Relaxed surfaces of WCu2Te4 (P-421c)

Miller indices refer to the conventional cell with roughly a = 12.8 Å, c = 13.2 Å. A slab's termination, or an adsorbate's site, needn't be the most stable one. Unless it was free, the lattice is the bulk crystal's, which may come from another functional.

A (001) slab (20 Cu, 40 Te and 10 W atoms), relaxed in r2SCAN+rVV10:
70
Lattice="12.8098 0 0 0 12.8098 0 0 0 24.6616" pbc="T T F"
Te 3.183 3.244 7.438
Te 9.627 9.566 7.438
Te 10.896 0.673 7.48
Te 7.038 1.962 7.515
Te 5.771 10.847 7.515
Te 1.914 12.136 7.48
Te 12.104 4.501 7.559
Te 8.336 5.727 7.563
Te 4.473 7.083 7.563
Te 0.705 8.309 7.559
Cu 6.405 0 9.022
Cu 2.574 1.291 8.972
W 1.267 3.827 9.05
W 11.542 8.982 9.05
Cu 10.236 11.518 8.972
W 8.961 1.26 9.061
Cu 11.505 2.553 9.124
Cu 3.83 5.115 9.064
Cu 0 6.405 9.128
W 6.405 6.405 9.112
Cu 8.979 7.694 9.064
Cu 1.304 10.256 9.124
W 3.848 11.55 9.061
Cu 7.689 3.825 9.158
Cu 5.12 8.985 9.158
Te 4.499 0.723 10.557
Te 0.672 1.857 10.59
Te 12.137 10.953 10.59
Te 8.311 12.086 10.557
Te 9.587 3.103 10.749
Te 5.723 4.469 10.662
Te 1.923 5.711 10.668
Te 10.887 7.099 10.668
Te 7.087 8.341 10.662
Te 3.223 9.707 10.749
Te 3.182 3.302 13.913
Te 9.628 9.508 13.913
Te 8.328 0.694 13.994
Te 12.128 1.936 14
Te 0.682 10.874 14
Te 4.482 12.115 13.994
Te 7.077 4.548 14.071
Te 10.903 5.681 14.105
Te 1.906 7.128 14.105
Te 5.733 8.262 14.071
W 0 0 15.55
Cu 6.405 0 15.534
Cu 1.285 2.58 15.504
Cu 5.1 3.852 15.538
Cu 7.709 8.958 15.538
Cu 11.525 10.23 15.504
Cu 10.235 1.29 15.598
W 7.672 2.577 15.612
W 2.557 5.145 15.6
Cu 0 6.405 15.64
W 10.253 7.665 15.6
W 5.138 10.232 15.612
Cu 2.574 11.52 15.598
Cu 8.979 5.113 15.69
Cu 3.831 7.696 15.69
Te 1.932 0.678 17.098
Te 5.699 1.904 17.103
Te 0.634 4.443 17.146
Te 12.176 8.367 17.146
Te 7.11 10.906 17.103
Te 10.878 12.132 17.098
Te 9.587 3.161 17.224
Te 4.491 5.732 17.181
Te 8.319 7.078 17.181
Te 3.222 9.649 17.224
